Relaxed surfaces of Nb5Ti2Ga3Al20 (Cmmm)

Miller indices refer to the conventional cell with roughly a = 3.8 Å, b = 64.1 Å, c = 3.8 Å. A slab's termination, or an adsorbate's site, needn't be the most stable one. Unless it was free, the lattice is the bulk crystal's, which may come from another functional.

A (010) slab (20 Al, 3 Ga, 5 Nb and 2 Ti atoms), relaxed in RPBE:
30
Lattice="3.8884 0 0 0 3.8919 0 0 0 45.0761" pbc="T T F"
Al 0 0 7.419
Al 1.944 1.946 7.419
Ti 1.944 0 9.46
Al 0 1.946 9.518
Al 0 0 11.625
Al 1.944 1.946 11.626
Al 1.944 0 13.776
Nb 0 1.946 13.808
Al 0 0 15.962
Al 1.944 1.946 15.962
Ga 0 1.946 18.148
Nb 1.944 0 18.163
Al 0 0 20.348
Al 1.944 1.946 20.348
Ga 1.944 0 22.538
Nb 0 1.946 22.538
Al 0 0 24.728
Al 1.944 1.946 24.728
Nb 1.944 0 26.913
Ga 0 1.946 26.928
Al 0 0 29.114
Al 1.944 1.946 29.114
Al 1.944 0 31.3
Nb 0 1.946 31.268
Al 0 0 33.451
Al 1.944 1.946 33.45
Ti 1.944 0 35.616
Al 0 1.946 35.558
Al 0 0 37.657
Al 1.944 1.946 37.657

A (010) slab with H added as an adsorbate (80 Al, 12 Ga, 1 H, 20 Nb and 8 Ti atoms), relaxed in RPBE with the first 64 atoms held:
121
Lattice="0 7.7837 0 -7.7769 -3.8919 0 0 0 45.0761" pbc="T T F"
Al -5.833 -1.946 6.169
Al -3.888 0 6.169
Al 0 0 6.169
Al -5.833 1.946 6.169
Al -1.944 1.946 6.169
Al -3.888 3.892 6.169
Al 0 3.892 6.169
Al -1.944 5.838 6.169
Ti -5.833 0 8.21
Ti -1.944 0 8.21
Ti -5.833 3.892 8.21
Ti -1.944 3.892 8.21
Al -3.888 -1.946 8.268
Al -3.888 1.946 8.268
Al 0 1.946 8.268
Al 0 5.838 8.268
Al -5.833 -1.946 10.376
Al -3.888 0 10.375
Al 0 0 10.375
Al -5.833 1.946 10.376
Al -1.944 1.946 10.376
Al -3.888 3.892 10.375
Al 0 3.892 10.375
Al -1.944 5.838 10.376
Al -5.833 0 12.526
Al -1.944 0 12.526
Al -5.833 3.892 12.526
Al -1.944 3.892 12.526
Nb -3.888 -1.946 12.558
Nb -3.888 1.946 12.558
Nb 0 1.946 12.558
Nb 0 5.838 12.558
Al -5.833 -1.946 14.712
Al -3.888 0 14.712
Al 0 0 14.712
Al -5.833 1.946 14.712
Al -1.944 1.946 14.712
Al -3.888 3.892 14.712
Al 0 3.892 14.712
Al -1.944 5.838 14.712
Ga -3.888 -1.946 16.898
Nb -5.833 0 16.913
Nb -1.944 0 16.913
Ga -3.888 1.946 16.898
Ga 0 1.946 16.898
Nb -5.833 3.892 16.913
Nb -1.944 3.892 16.913
Ga 0 5.838 16.898
Al -5.833 -1.946 19.098
Al -3.888 0 19.098
Al 0 0 19.098
Al -5.833 1.946 19.098
Al -1.944 1.946 19.098
Al -3.888 3.892 19.098
Al 0 3.892 19.098
Al -1.944 5.838 19.098
Nb -3.888 -1.946 21.288
Ga -5.833 0 21.288
Ga -1.944 0 21.288
Nb -3.888 1.946 21.288
Nb 0 1.946 21.288
Ga -5.833 3.892 21.288
Ga -1.944 3.892 21.288
Nb 0 5.838 21.288
Al -5.833 -1.946 23.48
Al -3.889 0 23.48
Al 0 0 23.48
Al -5.833 1.946 23.48
Al -1.944 1.946 23.48
Al -3.888 3.892 23.48
Al 0 3.892 23.48
Al -1.944 5.838 23.48
Ga -3.888 -1.946 25.683
Nb -5.834 0 25.665
Nb -1.944 0 25.665
Ga -3.888 1.946 25.683
Ga 0 1.946 25.684
Nb -5.833 3.892 25.665
Nb -1.943 3.892 25.665
Ga 0 5.838 25.684
Al -5.833 -1.947 27.868
Al -3.889 0 27.868
Al 0 0 27.87
Al -5.833 1.947 27.868
Al -1.944 1.945 27.868
Al -3.888 3.892 27.868
Al 0 3.892 27.868
Al -1.944 5.838 27.868
Nb -3.888 -1.946 30.017
Nb -3.888 1.946 30.017
Nb 0 1.945 30.026
Nb 0 5.839 30.026
Al -5.835 0 30.056
Al -1.943 0 30.068
Al -5.834 3.892 30.068
Al -1.942 3.892 30.056
Al -5.835 -1.944 32.208
Al -3.888 0 32.199
Al 0 0 32.234
Al -5.835 1.944 32.208
Al -1.941 1.948 32.208
Al -3.889 3.892 32.199
Al 0 3.892 32.211
Al -1.941 5.836 32.208
Al -3.888 -1.946 34.297
Ti -5.81 0 34.331
Al -3.888 1.946 34.297
Ti -1.967 3.892 34.331
Ti -1.911 0 34.413
Al 0 1.981 34.385
Ti -5.866 3.892 34.413
Al 0 5.803 34.385
Al -5.806 -1.881 36.392
Al -3.833 0 36.383
Al -5.806 1.881 36.392
Al -1.97 2.011 36.392
Al -3.944 3.892 36.383
Al -1.97 5.773 36.392
Al 0 3.892 36.522
Al 0 0 36.565
H 0 0 38.178

A (010) slab with H added as an adsorbate (80 Al, 12 Ga, 1 H, 20 Nb and 8 Ti atoms), relaxed in RPBE with the first 64 atoms held:
121
Lattice="0 7.7837 0 -7.7769 -3.8919 0 0 0 45.0761" pbc="T T F"
Al -5.833 -1.946 6.169
Al -3.888 0 6.169
Al 0 0 6.169
Al -5.833 1.946 6.169
Al -1.944 1.946 6.169
Al -3.888 3.892 6.169
Al 0 3.892 6.169
Al -1.944 5.838 6.169
Ti -5.833 0 8.21
Ti -1.944 0 8.21
Ti -5.833 3.892 8.21
Ti -1.944 3.892 8.21
Al -3.888 -1.946 8.268
Al -3.888 1.946 8.268
Al 0 1.946 8.268
Al 0 5.838 8.268
Al -5.833 -1.946 10.376
Al -3.888 0 10.375
Al 0 0 10.375
Al -5.833 1.946 10.376
Al -1.944 1.946 10.376
Al -3.888 3.892 10.375
Al 0 3.892 10.375
Al -1.944 5.838 10.376
Al -5.833 0 12.526
Al -1.944 0 12.526
Al -5.833 3.892 12.526
Al -1.944 3.892 12.526
Nb -3.888 -1.946 12.558
Nb -3.888 1.946 12.558
Nb 0 1.946 12.558
Nb 0 5.838 12.558
Al -5.833 -1.946 14.712
Al -3.888 0 14.712
Al 0 0 14.712
Al -5.833 1.946 14.712
Al -1.944 1.946 14.712
Al -3.888 3.892 14.712
Al 0 3.892 14.712
Al -1.944 5.838 14.712
Ga -3.888 -1.946 16.898
Nb -5.833 0 16.913
Nb -1.944 0 16.913
Ga -3.888 1.946 16.898
Ga 0 1.946 16.898
Nb -5.833 3.892 16.913
Nb -1.944 3.892 16.913
Ga 0 5.838 16.898
Al -5.833 -1.946 19.098
Al -3.888 0 19.098
Al 0 0 19.098
Al -5.833 1.946 19.098
Al -1.944 1.946 19.098
Al -3.888 3.892 19.098
Al 0 3.892 19.098
Al -1.944 5.838 19.098
Nb -3.888 -1.946 21.288
Ga -5.833 0 21.288
Ga -1.944 0 21.288
Nb -3.888 1.946 21.288
Nb 0 1.946 21.288
Ga -5.833 3.892 21.288
Ga -1.944 3.892 21.288
Nb 0 5.838 21.288
Al -5.833 -1.946 23.478
Al -3.888 0 23.479
Al 0 0 23.479
Al -5.833 1.946 23.478
Al -1.944 1.946 23.478
Al -3.888 3.892 23.479
Al 0 3.892 23.479
Al -1.944 5.838 23.478
Ga -3.888 -1.946 25.68
Nb -5.832 -0.001 25.664
Nb -1.944 0 25.663
Ga -3.889 1.946 25.679
Ga 0 1.946 25.679
Nb -5.833 3.892 25.663
Nb -1.945 3.892 25.663
Ga 0 5.837 25.679
Al -5.832 -1.945 27.866
Al -3.887 0 27.866
Al -5.833 1.945 27.866
Al -1.944 1.946 27.866
Al -3.889 3.892 27.865
Al -0.001 3.892 27.865
Al -1.944 5.837 27.866
Al 0 7.783 27.865
Nb -3.887 -1.946 30.023
Nb -3.888 1.946 30.019
Nb 0 1.952 30.02
Nb -0.002 5.831 30.016
Al -5.829 0 30.061
Al -1.942 -0.001 30.061
Al -5.834 3.892 30.056
Al -1.948 3.892 30.058
Al -7.774 -3.886 32.197
Al -5.827 -1.942 32.208
Al -3.884 -0.002 32.216
Al -5.829 1.948 32.201
Al -1.941 1.949 32.203
Al -3.887 3.896 32.21
Al 0 3.892 32.204
Al -1.949 5.839 32.212
Al -7.755 -1.929 34.327
Ti -1.932 0.019 34.343
Al -7.76 1.947 34.298
Al -3.879 1.977 34.325
Ti -5.845 3.882 34.32
Al -3.887 -1.945 34.394
Ti -5.803 -0.004 34.408
Ti -1.943 3.917 34.41
Al -7.769 -3.874 36.362
Al -7.752 -0.001 36.42
Al -5.835 1.952 36.404
Al -1.926 1.976 36.401
Al -5.83 -1.99 36.454
Al -3.814 0.039 36.47
Al -3.937 3.895 36.458
Al -1.902 5.903 36.467
H -2.946 -1.008 37.655

A (010) slab with N added as an adsorbate (80 Al, 12 Ga, 1 N, 20 Nb and 8 Ti atoms), relaxed in RPBE with the first 64 atoms held:
121
Lattice="0 7.7837 0 -7.7769 -3.8919 0 0 0 45.0761" pbc="T T F"
Al -5.833 -1.946 6.169
Al -3.888 0 6.169
Al 0 0 6.169
Al -5.833 1.946 6.169
Al -1.944 1.946 6.169
Al -3.888 3.892 6.169
Al 0 3.892 6.169
Al -1.944 5.838 6.169
Ti -5.833 0 8.21
Ti -1.944 0 8.21
Ti -5.833 3.892 8.21
Ti -1.944 3.892 8.21
Al -3.888 -1.946 8.268
Al -3.888 1.946 8.268
Al 0 1.946 8.268
Al 0 5.838 8.268
Al -5.833 -1.946 10.376
Al -3.888 0 10.375
Al 0 0 10.375
Al -5.833 1.946 10.376
Al -1.944 1.946 10.376
Al -3.888 3.892 10.375
Al 0 3.892 10.375
Al -1.944 5.838 10.376
Al -5.833 0 12.526
Al -1.944 0 12.526
Al -5.833 3.892 12.526
Al -1.944 3.892 12.526
Nb -3.888 -1.946 12.558
Nb -3.888 1.946 12.558
Nb 0 1.946 12.558
Nb 0 5.838 12.558
Al -5.833 -1.946 14.712
Al -3.888 0 14.712
Al 0 0 14.712
Al -5.833 1.946 14.712
Al -1.944 1.946 14.712
Al -3.888 3.892 14.712
Al 0 3.892 14.712
Al -1.944 5.838 14.712
Ga -3.888 -1.946 16.898
Nb -5.833 0 16.913
Nb -1.944 0 16.913
Ga -3.888 1.946 16.898
Ga 0 1.946 16.898
Nb -5.833 3.892 16.913
Nb -1.944 3.892 16.913
Ga 0 5.838 16.898
Al -5.833 -1.946 19.098
Al -3.888 0 19.098
Al 0 0 19.098
Al -5.833 1.946 19.098
Al -1.944 1.946 19.098
Al -3.888 3.892 19.098
Al 0 3.892 19.098
Al -1.944 5.838 19.098
Nb -3.888 -1.946 21.288
Ga -5.833 0 21.288
Ga -1.944 0 21.288
Nb -3.888 1.946 21.288
Nb 0 1.946 21.288
Ga -5.833 3.892 21.288
Ga -1.944 3.892 21.288
Nb 0 5.838 21.288
Al -5.833 -1.946 23.479
Al -3.888 0 23.48
Al 0 0 23.479
Al -5.833 1.946 23.479
Al -1.944 1.946 23.479
Al -3.888 3.892 23.48
Al 0 3.892 23.479
Al -1.944 5.838 23.479
Ga -3.888 -1.946 25.681
Nb -5.833 0 25.665
Nb -1.944 0 25.665
Ga -7.776 1.946 25.68
Ga -3.888 1.946 25.682
Ga -0.001 1.946 25.68
Nb -5.833 3.892 25.665
Nb -1.944 3.892 25.665
Al -5.831 -1.946 27.867
Al -3.888 0 27.866
Al 0 0 27.867
Al -5.832 1.946 27.867
Al -1.945 1.946 27.867
Al -3.888 3.892 27.866
Al 0 3.892 27.867
Al -1.946 5.838 27.867
Nb -7.775 -1.946 30.022
Nb -3.888 -1.946 30.021
Nb -3.888 1.946 30.019
Nb -0.002 5.838 30.022
Al -5.834 0 30.058
Al -1.943 0 30.058
Al -5.834 3.892 30.058
Al -1.943 3.892 30.058
Al -5.84 -1.946 32.208
Al -3.888 0.007 32.203
Al 0 0 32.209
Al -5.843 1.946 32.205
Al -1.933 1.946 32.205
Al -3.888 3.885 32.203
Al 0 3.892 32.209
Al -1.936 5.838 32.208
Al -3.888 -1.946 34.295
Al -3.888 1.946 34.288
Al 0 1.946 34.327
Al 0 5.838 34.327
Ti -5.846 0.014 34.383
Ti -1.931 0.014 34.383
Ti -5.846 3.878 34.383
Ti -1.931 3.878 34.383
Al -5.757 -1.946 36.404
Al -3.888 -0.079 36.408
Al -3.888 3.971 36.408
Al -2.02 5.838 36.404
Al 0 0 36.451
Al -5.789 1.946 36.458
Al -1.988 1.946 36.458
Al 0 3.892 36.451
N -3.888 -1.946 37.159

A (010) slab with N added as an adsorbate (80 Al, 12 Ga, 1 N, 20 Nb and 8 Ti atoms), relaxed in RPBE with the first 64 atoms held:
121
Lattice="0 7.7837 0 -7.7769 -3.8919 0 0 0 45.0761" pbc="T T F"
Al -5.833 -1.946 6.169
Al -3.888 0 6.169
Al 0 0 6.169
Al -5.833 1.946 6.169
Al -1.944 1.946 6.169
Al -3.888 3.892 6.169
Al 0 3.892 6.169
Al -1.944 5.838 6.169
Ti -5.833 0 8.21
Ti -1.944 0 8.21
Ti -5.833 3.892 8.21
Ti -1.944 3.892 8.21
Al -3.888 -1.946 8.268
Al -3.888 1.946 8.268
Al 0 1.946 8.268
Al 0 5.838 8.268
Al -5.833 -1.946 10.376
Al -3.888 0 10.375
Al 0 0 10.375
Al -5.833 1.946 10.376
Al -1.944 1.946 10.376
Al -3.888 3.892 10.375
Al 0 3.892 10.375
Al -1.944 5.838 10.376
Al -5.833 0 12.526
Al -1.944 0 12.526
Al -5.833 3.892 12.526
Al -1.944 3.892 12.526
Nb -3.888 -1.946 12.558
Nb -3.888 1.946 12.558
Nb 0 1.946 12.558
Nb 0 5.838 12.558
Al -5.833 -1.946 14.712
Al -3.888 0 14.712
Al 0 0 14.712
Al -5.833 1.946 14.712
Al -1.944 1.946 14.712
Al -3.888 3.892 14.712
Al 0 3.892 14.712
Al -1.944 5.838 14.712
Ga -3.888 -1.946 16.898
Nb -5.833 0 16.913
Nb -1.944 0 16.913
Ga -3.888 1.946 16.898
Ga 0 1.946 16.898
Nb -5.833 3.892 16.913
Nb -1.944 3.892 16.913
Ga 0 5.838 16.898
Al -5.833 -1.946 19.098
Al -3.888 0 19.098
Al 0 0 19.098
Al -5.833 1.946 19.098
Al -1.944 1.946 19.098
Al -3.888 3.892 19.098
Al 0 3.892 19.098
Al -1.944 5.838 19.098
Nb -3.888 -1.946 21.288
Ga -5.833 0 21.288
Ga -1.944 0 21.288
Nb -3.888 1.946 21.288
Nb 0 1.946 21.288
Ga -5.833 3.892 21.288
Ga -1.944 3.892 21.288
Nb 0 5.838 21.288
Al -5.833 -1.946 23.478
Al -3.889 0 23.479
Al 0 0 23.478
Al -5.833 1.946 23.478
Al -1.944 1.946 23.478
Al -3.888 3.892 23.478
Al 0 3.892 23.479
Al -1.944 5.838 23.478
Ga -3.889 -1.945 25.679
Nb -5.833 0 25.665
Nb -1.943 0 25.663
Ga -3.889 1.945 25.679
Ga 0 1.946 25.679
Nb -5.833 3.892 25.665
Nb -1.945 3.892 25.663
Ga 0 5.837 25.679
Al -7.776 -3.892 27.865
Al -5.833 -1.944 27.866
Al -3.886 0 27.864
Al -5.833 1.944 27.866
Al -1.944 1.946 27.865
Al -3.889 3.892 27.865
Al -0.003 3.892 27.864
Al -1.944 5.838 27.865
Nb -3.886 -1.941 30.021
Nb -3.886 1.941 30.021
Nb -0.003 1.951 30.021
Nb -0.003 5.832 30.021
Al -5.833 0 30.056
Al -1.94 0 30.059
Al -5.833 3.892 30.062
Al -1.948 3.892 30.059
Al -5.833 -1.949 32.207
Al -3.886 0 32.21
Al -5.833 1.949 32.207
Al -1.944 1.946 32.207
Al -7.772 3.892 32.204
Al -3.893 3.892 32.204
Al -0.002 3.892 32.21
Al -1.944 5.838 32.207
Ti -5.833 3.892 34.331
Al -3.871 -1.92 34.358
Ti -5.833 0 34.422
Ti -1.911 0 34.377
Al -3.871 1.92 34.358
Al -0.017 1.972 34.358
Ti -1.977 3.892 34.377
Al -0.017 5.812 34.358
Al -5.833 -1.918 36.468
Al -3.823 0 36.497
Al -0.01 0 36.451
Al -5.833 1.918 36.468
Al -1.944 1.946 36.475
Al -3.878 3.892 36.451
Al -0.065 3.892 36.497
Al -1.944 5.838 36.475
N -5.833 3.892 36.788
